Relaxed structures: P63/mmc MoS2(0001) on Fm-3m LiI(111)

7 cells of MoS2(0001) on 4 of LiI(111), with [41-50] along [10-1]; the film is strained by +0.5% and +0.5% in the plane and +0.3% along its normal. The learned potential PET-MAD placed the film on the substrate, for up to three pairs of terminations. DFT then relaxed up to 6 Å on each side of the interface, with the rest of the substrate held and the rest of the film rigid, and the same atoms of each slab alone.

The interface (24 I, 24 Li, 28 Mo and 56 S atoms), relaxed in r2SCAN+rVV10:
132
Lattice="-8.443 0 0 4.2215 -7.3119 0 0 0 57.6" pbc="T T F"
Li 2.053 -3.688 7.274
Li -0.057 -0.032 7.274
I -4.139 -4.829 7.983
I -6.25 -1.173 7.983
I -0.081 -4.918 8.054
I -2.192 -1.262 8.054
Li 2.003 -6.149 9.639
Li -0.108 -2.493 9.639
Li -2.037 -6.045 9.834
Li -4.148 -2.389 9.834
I 2.11 -3.657 11.427
I -0.001 -0.002 11.427
I -2.114 -3.658 11.492
I -4.224 -0.002 11.492
Li -4.221 -4.875 13.156
Li 0 -4.875 13.156
Li -6.332 -1.219 13.156
Li -2.111 -1.219 13.156
I -2.111 -6.093 14.879
I 2.111 -6.093 14.879
I -4.221 -2.437 14.879
I 0 -2.437 14.879
Li -2.111 -3.656 16.602
Li 2.111 -3.656 16.602
Li -4.222 0 16.602
Li 0 0 16.602
I -4.221 -4.875 18.326
I 0 -4.875 18.326
I -6.332 -1.219 18.326
I -2.111 -1.219 18.326
Li -2.111 -6.093 20.049
Li 2.111 -6.093 20.049
Li -4.221 -2.437 20.049
Li 0 -2.437 20.049
I -4.221 -7.309 21.734
I 2.109 -3.652 21.735
I -0.002 -7.31 21.775
I -2.109 -3.661 21.775
Li -4.268 -4.899 23.376
Li -6.385 -1.247 23.384
Li 0.086 -4.815 23.588
Li -2.026 -1.157 23.581
I -2.152 -6.133 25.218
I 2.178 -6.043 25.189
I -4.241 -2.45 25.175
I 0.041 -2.383 25.199
Li 0.079 -7.25 26.174
Li -2.058 -3.649 26.156
S 0.18 -6.344 28.74
S -5.243 -5.279 28.74
S -2.234 -4.226 28.742
S 0.799 -3.198 28.746
S -1.627 -1.109 28.734
S -7.062 -0.074 28.743
S -4.653 -2.149 28.768
Mo 1.998 -6.679 30.286
Mo -3.442 -5.638 30.287
Mo -0.416 -4.586 30.282
Mo -5.85 -3.548 30.306
Mo -2.838 -2.489 30.3
Mo 0.18 -1.461 30.293
Mo -5.257 -0.413 30.306
S 0.186 -6.325 31.836
S -5.242 -5.293 31.846
S -2.227 -4.243 31.833
S 0.779 -3.202 31.848
S -1.627 -1.103 31.844
S -7.065 -0.062 31.847
S -4.645 -2.15 31.858
S 1.993 -6.675 34.949
S -3.435 -5.631 34.949
S -0.419 -4.586 34.949
S -5.847 -3.542 34.949
S -2.832 -2.497 34.949
S 0.184 -1.453 34.949
S -5.244 -0.408 34.949
Mo 0.185 -6.328 36.501
Mo -5.243 -5.283 36.501
Mo -2.228 -4.239 36.501
Mo 0.788 -3.194 36.501
Mo -4.64 -2.15 36.501
Mo -1.625 -1.105 36.501
Mo -7.052 -0.06 36.501
S 1.994 -6.677 38.053
S -3.434 -5.632 38.053
S -0.418 -4.588 38.053
S -5.846 -3.543 38.053
S -2.831 -2.499 38.053
S 0.185 -1.454 38.053
S -5.243 -0.41 38.053
S 0.186 -6.329 41.165
S -5.242 -5.285 41.165
S -2.226 -4.24 41.165
S 0.789 -3.196 41.165
S -4.639 -2.151 41.165
S -1.623 -1.107 41.165
S -7.051 -0.062 41.165
Mo 1.995 -6.677 42.717
Mo -3.433 -5.633 42.717
Mo -0.418 -4.588 42.717
Mo -5.845 -3.544 42.717
Mo -2.83 -2.499 42.717
Mo 0.185 -1.455 42.717
Mo -5.242 -0.41 42.717
S 0.186 -6.329 44.27
S -5.241 -5.284 44.27
S -2.226 -4.24 44.27
S 0.789 -3.195 44.27
S -4.638 -2.15 44.27
S -1.623 -1.106 44.27
S -7.051 -0.061 44.27
S 1.994 -6.675 47.318
S -3.434 -5.631 47.318
S -0.419 -4.586 47.318
S -5.846 -3.542 47.318
S -2.831 -2.497 47.318
S 0.185 -1.452 47.318
S -5.243 -0.408 47.318
Mo 0.187 -6.328 48.869
Mo -5.241 -5.284 48.869
Mo -2.225 -4.239 48.869
Mo 0.79 -3.195 48.869
Mo -4.638 -2.15 48.869
Mo -1.623 -1.106 48.869
Mo -7.05 -0.061 48.869
S 1.996 -6.676 50.421
S -3.432 -5.631 50.421
S -0.417 -4.587 50.421
S -5.844 -3.542 50.421
S -2.829 -2.498 50.421
S 0.187 -1.453 50.421
S -5.241 -0.408 50.421

The strained slab of P63/mmc MoS2(0001) alone (28 Mo and 56 S atoms), relaxed in r2SCAN+rVV10:
84
Lattice="-8.443 0 0 4.2215 -7.3119 0 0 0 35.84" pbc="T T F"
S 0.186 -6.326 7.109
S -5.241 -5.281 7.109
S -2.226 -4.236 7.11
S 0.789 -3.192 7.11
S -4.638 -2.148 7.109
S -1.623 -1.103 7.11
S -7.051 -0.059 7.111
Mo 1.995 -6.674 8.661
Mo -3.433 -5.63 8.661
Mo -0.418 -4.585 8.662
Mo -5.845 -3.541 8.661
Mo -2.83 -2.496 8.662
Mo 0.185 -1.452 8.662
Mo -5.242 -0.407 8.661
S 0.185 -6.325 10.212
S -5.242 -5.279 10.212
S -2.227 -4.235 10.213
S 0.789 -3.191 10.213
S -4.64 -2.146 10.212
S -1.624 -1.101 10.213
S -7.05 -0.056 10.211
S 1.995 -6.675 13.259
S -3.433 -5.63 13.259
S -0.418 -4.586 13.259
S -5.845 -3.541 13.259
S -2.83 -2.497 13.259
S 0.185 -1.452 13.259
S -5.242 -0.407 13.259
Mo 0.186 -6.327 14.811
Mo -5.242 -5.282 14.811
Mo -2.226 -4.238 14.811
Mo 0.789 -3.193 14.811
Mo -4.638 -2.149 14.811
Mo -1.623 -1.104 14.811
Mo -7.051 -0.06 14.811
S 1.995 -6.676 16.363
S -3.432 -5.632 16.363
S -0.417 -4.587 16.363
S -5.845 -3.542 16.363
S -2.829 -2.498 16.363
S 0.186 -1.453 16.363
S -5.241 -0.409 16.363
S 0.188 -6.329 19.475
S -5.24 -5.284 19.475
S -2.225 -4.239 19.475
S 0.791 -3.195 19.475
S -4.637 -2.15 19.475
S -1.622 -1.106 19.475
S -7.049 -0.061 19.475
Mo 1.996 -6.676 21.027
Mo -3.431 -5.632 21.027
Mo -0.416 -4.587 21.027
Mo -5.844 -3.543 21.027
Mo -2.828 -2.498 21.027
Mo 0.187 -1.454 21.027
Mo -5.241 -0.409 21.027
S 0.188 -6.328 22.579
S -5.24 -5.283 22.579
S -2.224 -4.239 22.579
S 0.791 -3.194 22.579
S -4.637 -2.15 22.579
S -1.621 -1.105 22.579
S -7.049 -0.061 22.579
S 1.995 -6.674 25.627
S -3.432 -5.63 25.627
S -0.417 -4.585 25.627
S -5.845 -3.541 25.627
S -2.829 -2.496 25.627
S 0.186 -1.452 25.627
S -5.242 -0.407 25.627
Mo 0.188 -6.328 27.178
Mo -5.239 -5.283 27.178
Mo -2.224 -4.238 27.178
Mo 0.791 -3.194 27.178
Mo -4.636 -2.149 27.178
Mo -1.621 -1.105 27.178
Mo -7.048 -0.06 27.178
S 1.997 -6.675 28.731
S -3.43 -5.63 28.731
S -0.415 -4.586 28.731
S -5.843 -3.541 28.731
S -2.827 -2.497 28.731
S 0.188 -1.452 28.731
S -5.239 -0.408 28.731

The interface (24 I, 24 Li, 28 Mo and 56 S atoms), relaxed in r2SCAN+rVV10:
132
Lattice="-8.443 0 0 4.2215 -7.3119 0 0 0 60.48" pbc="T T F"
I -0.494 -5.146 7.482
I -2.604 -1.49 7.482
Li 1.453 -6.455 8.817
Li -0.657 -2.799 8.817
Li -1.964 -6.001 9.569
Li -4.075 -2.345 9.569
I -4.207 -7.308 10.733
I -6.317 -3.652 10.733
I 0.004 -7.305 11.096
I -2.107 -3.649 11.096
Li -4.313 -4.923 12.529
Li -6.424 -1.267 12.529
Li 0.09 -4.814 12.661
Li -2.02 -1.159 12.661
I -2.111 -6.093 14.336
I 2.111 -6.093 14.336
I -4.221 -2.437 14.336
I 0 -2.437 14.336
Li -2.111 -3.656 16.06
Li 2.111 -3.656 16.06
Li -4.222 0 16.06
Li 0 0 16.06
I -4.221 -4.875 17.783
I 0 -4.875 17.783
I -6.332 -1.219 17.783
I -2.111 -1.219 17.783
Li -2.111 -6.093 19.506
Li 2.111 -6.093 19.506
Li -4.221 -2.437 19.506
Li 0 -2.437 19.506
I -2.111 -3.656 21.23
I 2.111 -3.656 21.23
I -4.222 0 21.23
I 0 0 21.23
Li -4.263 -4.898 22.869
Li -6.363 -1.235 22.87
Li 0.097 -4.821 23.048
Li -2.022 -1.148 23.045
I -2.118 -6.088 24.473
I -4.22 -2.447 24.465
I 2.094 -6.093 24.799
I -0.02 -2.442 24.945
Li -4.32 -0.065 25.947
Li -2.298 -3.76 26.062
Li -3.602 -7.052 26.724
Li -5.814 -3.283 26.698
I -3.893 -4.683 28.012
I -5.744 -0.909 28.02
S 0.117 -7.15 31.389
S 3.128 -6.111 31.388
S -2.291 -5.067 31.391
S 0.717 -4.018 31.383
S -4.712 -2.969 31.385
S -1.695 -1.929 31.382
S -7.131 -0.884 31.397
Mo -3.505 -6.454 32.939
Mo -0.487 -5.411 32.94
Mo -5.917 -4.365 32.932
Mo -2.902 -3.322 32.932
Mo 0.112 -2.279 32.939
Mo -5.316 -1.23 32.936
Mo -2.299 -0.19 32.939
S 0.115 -7.154 34.489
S 3.129 -6.106 34.487
S -2.297 -5.061 34.488
S 0.722 -4.019 34.487
S -4.71 -2.974 34.483
S -1.696 -1.933 34.486
S -7.124 -0.885 34.489
S -3.503 -6.456 37.589
S -0.488 -5.412 37.589
S -5.915 -4.367 37.589
S -2.9 -3.323 37.589
S 0.115 -2.278 37.589
S -5.312 -1.234 37.589
S -2.297 -0.189 37.589
Mo 0.116 -7.153 39.142
Mo 3.132 -6.109 39.142
Mo -2.296 -5.064 39.142
Mo 0.719 -4.02 39.142
Mo -4.708 -2.975 39.142
Mo -1.693 -1.931 39.142
Mo -7.121 -0.886 39.142
S -3.502 -6.458 40.694
S -0.487 -5.413 40.694
S -5.914 -4.369 40.694
S -2.899 -3.324 40.694
S 0.116 -2.28 40.694
S -5.311 -1.235 40.694
S -2.296 -0.191 40.694
S 0.118 -7.155 43.806
S 3.133 -6.11 43.806
S -2.295 -5.066 43.806
S 0.721 -4.021 43.806
S -4.707 -2.977 43.806
S -1.692 -1.932 43.806
S -7.119 -0.888 43.806
Mo -3.501 -6.458 45.358
Mo -0.486 -5.414 45.358
Mo -5.913 -4.369 45.358
Mo -2.898 -3.325 45.358
Mo 0.117 -2.28 45.358
Mo -5.311 -1.236 45.358
Mo -2.295 -0.191 45.358
S 0.118 -7.154 46.91
S 3.133 -6.11 46.91
S -2.294 -5.065 46.91
S 0.721 -4.021 46.91
S -4.707 -2.976 46.91
S -1.691 -1.931 46.91
S -7.119 -0.887 46.91
S -3.502 -6.456 49.958
S -0.487 -5.412 49.958
S -5.914 -4.367 49.958
S -2.899 -3.323 49.958
S 0.116 -2.278 49.958
S -5.311 -1.233 49.958
S -2.296 -0.189 49.958
Mo 0.118 -7.154 51.509
Mo 3.134 -6.109 51.509
Mo -2.294 -5.065 51.509
Mo 0.722 -4.02 51.509
Mo -4.706 -2.976 51.509
Mo -1.691 -1.931 51.509
Mo -7.118 -0.887 51.509
S -3.5 -6.457 53.062
S -0.485 -5.412 53.062
S -5.912 -4.368 53.062
S -2.897 -3.323 53.062
S 0.118 -2.279 53.062
S -5.309 -1.234 53.062
S -2.294 -0.189 53.062
